Relaxed structures: Fm-3m Au(100) on P212121 BaSiO3(001)

6 cells of Au(100) on 2 of BaSiO3(001), with [011] along [010]; the film is strained by +4.8% and −4.1% in the plane and −0.9% along its normal. The learned potential PET-MAD placed the film on the substrate, for up to three pairs of terminations. DFT then relaxed up to 6 Å on each side of the interface, with the rest of the substrate held and the rest of the film rigid, and the same atoms of each slab alone.

The interface (Au36Ba12O36Si12), relaxed in r2SCAN+rVV10:
96
Lattice="0 5.5765 0 -9.1388 0 0 0 0 43.2" pbc="T T F"
O -5.666 2.272 7.033
O -1.097 2.272 7.033
Ba -7.881 3.793 7.323
Ba -3.311 3.793 7.323
O -5.672 5.154 7.82
O -1.102 5.154 7.82
Si -5.368 1.128 8.089
Si -0.798 1.128 8.089
O -8.299 1.173 8.47
O -3.729 1.173 8.47
O -6.013 1.515 9.599
O -1.443 1.515 9.599
Si -7.636 1.656 9.918
Si -3.067 1.656 9.918
O -7.934 3.227 10.107
O -3.364 3.227 10.107
Ba -5.594 4.535 10.773
Ba -1.025 4.535 10.773
O -7.98 0.664 11.122
O -3.41 0.664 11.122
O -5.727 3.43 13.157
O -1.158 3.43 13.157
Ba -8.085 1.756 13.48
Ba -3.515 1.756 13.48
O -5.74 0.448 14.067
O -1.171 0.448 14.067
Si -6.04 4.471 14.331
Si -1.471 4.471 14.331
O -7.663 4.358 14.7
O -3.093 4.358 14.7
O -5.378 4.007 15.789
O -0.809 4.007 15.789
Si -8.325 3.893 16.157
Si -3.756 3.893 16.157
O -8.025 2.341 16.421
O -3.456 2.341 16.421
Ba -5.8 1.032 17.008
Ba -1.231 1.032 17.008
O -8.012 4.935 17.331
O -3.443 4.935 17.331
O -5.652 2.11 19.398
O -1.098 2.111 19.372
Ba -7.885 3.787 19.69
Ba -3.319 3.782 19.692
O -5.661 5.09 20.297
O -1.093 5.1 20.31
Si -5.35 1.063 20.568
Si -0.777 1.077 20.55
O -3.728 1.145 20.936
O -8.29 1.177 20.895
O -6.02 1.503 22.033
O -1.431 1.559 22.006
Si -7.653 1.65 22.372
Si -3.056 1.65 22.383
O -7.926 3.218 22.538
O -3.378 3.208 22.553
Ba -1.028 4.468 23.141
Ba -5.595 4.487 23.151
O -8.027 0.574 23.494
O -3.347 0.564 23.522
Au -8.563 0.685 25.813
Au -2.74 0.672 25.801
Au -2.782 3.44 25.963
Au -8.559 3.45 25.983
Au -5.669 0.639 26.147
Au -5.676 3.405 26.183
Au -1.105 2.019 27.792
Au -1.106 4.853 27.78
Au -7.265 2.019 28.091
Au -4.075 2.016 28.078
Au -7.261 4.834 28.078
Au -4.079 4.83 28.065
Au -8.79 0.633 30.03
Au -2.563 0.632 30.028
Au -8.802 3.425 30.013
Au -5.671 3.422 30.049
Au -2.555 3.423 30.016
Au -5.67 0.63 30.057
Au -7.199 2.026 32.062
Au -4.152 2.026 32.062
Au -1.106 2.026 32.062
Au -7.199 4.814 32.062
Au -4.152 4.814 32.062
Au -1.106 4.814 32.062
Au -8.724 0.625 34.114
Au -5.678 0.625 34.114
Au -2.632 0.625 34.114
Au -8.724 3.414 34.114
Au -5.678 3.414 34.114
Au -2.632 3.414 34.114
Au -7.201 2.021 36.139
Au -4.154 2.021 36.139
Au -1.108 2.021 36.139
Au -7.201 4.81 36.139
Au -4.154 4.81 36.139
Au -1.108 4.81 36.139

The strained slab of Fm-3m Au(100) alone (Au36), relaxed in r2SCAN+rVV10:
36
Lattice="0 5.5765 0 -9.1388 0 0 0 0 24" pbc="T T F"
Au -8.726 0.629 6.947
Au -5.68 0.629 6.947
Au -2.634 0.629 6.947
Au -8.726 3.417 6.947
Au -5.68 3.417 6.947
Au -2.634 3.417 6.947
Au -7.204 2.023 8.947
Au -4.157 2.023 8.947
Au -1.111 2.023 8.947
Au -7.204 4.811 8.947
Au -4.157 4.811 8.947
Au -1.111 4.811 8.947
Au -8.727 0.629 10.988
Au -5.681 0.629 10.988
Au -2.635 0.629 10.988
Au -8.727 3.418 10.988
Au -5.681 3.418 10.988
Au -2.635 3.418 10.988
Au -7.204 2.023 13.018
Au -4.157 2.023 13.018
Au -1.111 2.023 13.018
Au -7.204 4.812 13.018
Au -4.157 4.812 13.018
Au -1.111 4.812 13.018
Au -8.729 0.623 15.07
Au -5.683 0.623 15.07
Au -2.637 0.623 15.07
Au -8.729 3.411 15.07
Au -5.683 3.411 15.07
Au -2.637 3.411 15.07
Au -7.206 2.019 17.095
Au -4.16 2.019 17.095
Au -1.113 2.019 17.095
Au -7.206 4.807 17.095
Au -4.16 4.807 17.095
Au -1.113 4.807 17.095
